Relaxed structures: Fm-3m MgS(100) on Cmc21 Y3GaO6(110)

6 cells of MgS(100) on 2 of Y3GaO6(110), with [011] along [1-10]; the film is strained by −1.8% and −3.5% in the plane and +1.8% along its normal. The learned potential PET-MAD placed the film on the substrate, for up to three pairs of terminations. DFT then relaxed up to 6 Å on each side of the interface, with the rest of the substrate held and the rest of the film rigid, and the same atoms of each slab alone.

The interface (12 Ga, 42 Mg, 72 O, 42 S and 36 Y atoms), relaxed in r2SCAN+rVV10:
204
Lattice="0 7.0733 0 -10.7917 0 0 0 0 51.2" pbc="T T F"
O -9.279 6.769 6.63
O -3.883 6.769 6.63
O -9.419 2.819 6.872
O -4.023 2.819 6.872
Y -8.536 4.748 6.91
Y -3.14 4.748 6.91
Ga -8.586 1.254 7.361
Ga -3.191 1.254 7.361
O -6.8 1.378 7.692
O -1.404 1.378 7.692
O -6.862 4.736 8.175
O -1.466 4.736 8.175
Y -5.616 6.663 8.286
Y -0.22 6.663 8.286
O -9.616 4.93 8.733
O -4.22 4.93 8.733
Y -5.439 3.001 8.819
Y -0.043 3.001 8.819
O -9.523 1.089 9.05
O -4.128 1.089 9.05
O -6.798 6.801 10.183
O -1.402 6.801 10.183
Y -8.102 4.803 10.347
Y -2.706 4.803 10.347
O -6.875 2.923 10.556
O -1.479 2.923 10.556
O -9.578 3.186 10.856
O -4.182 3.186 10.856
Y -8.356 1.34 10.957
Y -2.96 1.34 10.957
O -9.396 6.394 11.572
O -4 6.394 11.572
Ga -5.814 6.576 11.733
Ga -0.419 6.576 11.733
O -6.783 5.096 12.338
O -1.387 5.096 12.338
Y -5.646 3.146 12.461
Y -0.25 3.146 12.461
O -6.591 0.837 12.798
O -1.195 0.837 12.798
O -9.289 1.512 13.336
O -3.893 1.512 13.336
Y -8.344 6.276 13.672
Y -2.948 6.276 13.672
O -9.481 4.327 13.796
O -4.085 4.327 13.796
Ga -8.512 2.847 14.4
Ga -3.117 2.847 14.4
O -6.692 3.04 14.554
O -1.296 3.04 14.554
Y -5.646 1.023 15.124
Y -0.25 1.023 15.124
O -6.874 6.235 15.292
O -1.478 6.235 15.292
O -9.572 6.527 15.525
O -4.176 6.527 15.525
Y -5.396 4.613 15.808
Y 0 4.613 15.808
O -9.481 2.587 15.978
O -4.085 2.587 15.978
O -6.783 1.337 17.052
O -1.387 1.337 17.052
Y -8.094 6.385 17.221
Y -2.698 6.385 17.221
O -6.874 4.471 17.505
O -1.478 4.471 17.505
O -9.572 4.762 17.737
O -4.176 4.762 17.737
Y -8.344 2.901 17.905
Y -2.948 2.901 17.905
O -9.39 0.884 18.475
O -3.994 0.884 18.475
Ga -5.814 1.077 18.629
Ga -0.419 1.077 18.629
O -6.783 6.67 19.233
O -1.387 6.67 19.233
Y -5.646 4.721 19.357
Y -0.25 4.721 19.357
O -6.591 2.412 19.693
O -1.195 2.412 19.693
O -9.289 3.087 20.232
O -3.893 3.087 20.232
Y -8.344 0.778 20.568
Y -2.948 0.778 20.568
O -9.481 5.902 20.692
O -4.085 5.902 20.692
Ga -8.51 4.424 21.248
Ga -3.115 4.42 21.279
O -6.693 4.597 21.479
O -1.306 4.6 21.47
Y -5.639 2.597 22.108
Y -0.262 2.596 22.103
O -6.858 0.758 22.166
O -1.512 0.768 22.211
O -9.582 1.011 22.4
O -4.165 1.003 22.497
Y -5.385 6.187 22.689
Y -0.021 6.208 22.669
O -9.516 4.179 22.785
O -4.031 4.186 22.88
Y -8.127 0.918 24.123
O -6.739 2.82 24.053
O -1.416 2.788 24.117
Y -2.771 0.918 24.208
O -6.906 6.061 24.262
O -1.541 6.109 24.35
Y -8.319 4.358 24.638
O -9.557 6.273 24.613
Y -2.882 4.361 24.804
O -4.185 6.262 24.819
O -9.398 2.495 25.114
O -4.151 2.605 25.451
Ga -0.304 2.654 25.701
Ga -5.953 2.674 25.831
Y -5.855 6.231 26.118
Y -0.251 6.269 26.116
O -6.88 1.085 26.279
O -0.949 1.163 26.514
O -6.856 4.246 26.451
O -0.861 4.214 26.496
Mg -7.602 1.027 28.249
S -9.371 6.211 28.335
Mg -7.546 4.349 28.439
S -2.29 6.198 28.514
Mg -0.544 1.061 28.584
S -9.406 2.681 28.605
Mg -0.513 4.316 28.572
S -5.715 2.648 28.751
S -5.77 6.233 28.804
S -2.324 2.698 28.881
Mg -3.963 0.922 28.99
Mg -4.003 4.432 29.026
Mg -9.392 2.67 31.228
S -7.629 0.901 31.33
S -0.403 0.885 31.271
S -7.621 4.449 31.287
S -0.394 4.465 31.282
Mg -9.388 6.216 31.315
Mg -5.855 2.66 31.356
Mg -2.19 2.68 31.391
Mg -5.869 6.223 31.427
Mg -2.179 6.206 31.36
S -4.01 0.882 31.453
S -4.026 4.467 31.463
Mg -7.611 0.906 33.998
Mg -4.014 0.906 33.998
Mg -0.417 0.906 33.998
S -9.41 2.675 33.998
S -5.812 2.675 33.998
S -2.215 2.675 33.998
Mg -7.611 4.443 33.998
Mg -4.014 4.443 33.998
Mg -0.417 4.443 33.998
S -9.41 6.211 33.998
S -5.812 6.211 33.998
S -2.215 6.211 33.998
S -7.611 0.906 36.635
S -4.014 0.906 36.635
S -0.417 0.906 36.635
Mg -9.41 2.675 36.635
Mg -5.812 2.675 36.635
Mg -2.215 2.675 36.635
S -7.611 4.443 36.635
S -4.014 4.443 36.635
S -0.417 4.443 36.635
Mg -9.41 6.211 36.635
Mg -5.812 6.211 36.635
Mg -2.215 6.211 36.635
Mg -7.611 0.906 39.273
Mg -4.014 0.906 39.273
Mg -0.417 0.906 39.273
S -9.41 2.675 39.273
S -5.812 2.675 39.273
S -2.215 2.675 39.273
Mg -7.611 4.443 39.273
Mg -4.014 4.443 39.273
Mg -0.417 4.443 39.273
S -9.41 6.211 39.273
S -5.812 6.211 39.273
S -2.215 6.211 39.273
S -7.612 0.904 41.876
S -4.015 0.904 41.876
S -0.417 0.904 41.876
S -7.612 4.44 41.876
S -4.015 4.44 41.876
S -0.417 4.44 41.876
Mg -9.411 2.673 41.966
Mg -5.814 2.673 41.966
Mg -2.217 2.673 41.966
Mg -9.411 6.21 41.966
Mg -5.814 6.21 41.966
Mg -2.217 6.21 41.966
Mg -7.613 0.904 44.413
Mg -4.016 0.904 44.413
Mg -0.419 0.904 44.413
Mg -7.613 4.441 44.413
Mg -4.016 4.441 44.413
Mg -0.419 4.441 44.413
S -9.411 2.67 44.612
S -5.813 2.67 44.612
S -2.216 2.67 44.612
S -9.411 6.207 44.612
S -5.813 6.207 44.612
S -2.216 6.207 44.612

The strained slab of Fm-3m MgS(100) alone (42 Mg and 42 S atoms), relaxed in r2SCAN+rVV10:
84
Lattice="0 7.0733 0 -10.7917 0 0 0 0 30.24" pbc="T T F"
S -9.404 2.675 7.13
S -5.807 2.675 7.13
S -2.21 2.675 7.13
S -9.404 6.212 7.13
S -5.807 6.212 7.13
S -2.21 6.212 7.13
Mg -7.606 0.907 7.331
Mg -4.009 0.907 7.331
Mg -0.411 0.907 7.331
Mg -7.606 4.444 7.331
Mg -4.009 4.444 7.331
Mg -0.411 4.444 7.331
Mg -9.404 2.676 9.795
Mg -5.807 2.676 9.795
Mg -2.21 2.676 9.795
Mg -9.404 6.213 9.795
Mg -5.807 6.213 9.795
Mg -2.21 6.213 9.795
S -7.605 0.907 9.864
S -4.008 0.907 9.864
S -0.411 0.907 9.864
S -7.605 4.444 9.864
S -4.008 4.444 9.864
S -0.411 4.444 9.864
Mg -7.605 0.909 12.482
Mg -4.008 0.909 12.482
Mg -0.41 0.909 12.482
S -9.403 2.677 12.482
S -5.806 2.677 12.482
S -2.209 2.677 12.482
Mg -7.605 4.445 12.482
Mg -4.008 4.445 12.482
Mg -0.41 4.445 12.482
S -9.403 6.214 12.482
S -5.806 6.214 12.482
S -2.209 6.214 12.482
S -7.605 0.909 15.12
S -4.008 0.909 15.12
S -0.41 0.909 15.12
Mg -9.403 2.677 15.12
Mg -5.806 2.677 15.12
Mg -2.209 2.677 15.12
S -7.605 4.445 15.12
S -4.008 4.445 15.12
S -0.41 4.445 15.12
Mg -9.403 6.214 15.12
Mg -5.806 6.214 15.12
Mg -2.209 6.214 15.12
Mg -7.605 0.909 17.757
Mg -4.008 0.909 17.757
Mg -0.41 0.909 17.757
S -9.403 2.677 17.757
S -5.806 2.677 17.757
S -2.209 2.677 17.757
Mg -7.605 4.445 17.757
Mg -4.008 4.445 17.757
Mg -0.41 4.445 17.757
S -9.403 6.214 17.757
S -5.806 6.214 17.757
S -2.209 6.214 17.757
S -7.606 0.906 20.36
S -4.008 0.906 20.36
S -0.411 0.906 20.36
S -7.606 4.443 20.36
S -4.008 4.443 20.36
S -0.411 4.443 20.36
Mg -9.405 2.675 20.45
Mg -5.808 2.675 20.45
Mg -2.21 2.675 20.45
Mg -9.405 6.212 20.45
Mg -5.808 6.212 20.45
Mg -2.21 6.212 20.45
Mg -7.607 0.906 22.898
Mg -4.01 0.906 22.898
Mg -0.412 0.906 22.898
Mg -7.607 4.443 22.898
Mg -4.01 4.443 22.898
Mg -0.412 4.443 22.898
S -9.404 2.673 23.096
S -5.807 2.673 23.096
S -2.21 2.673 23.096
S -9.404 6.21 23.096
S -5.807 6.21 23.096
S -2.21 6.21 23.096
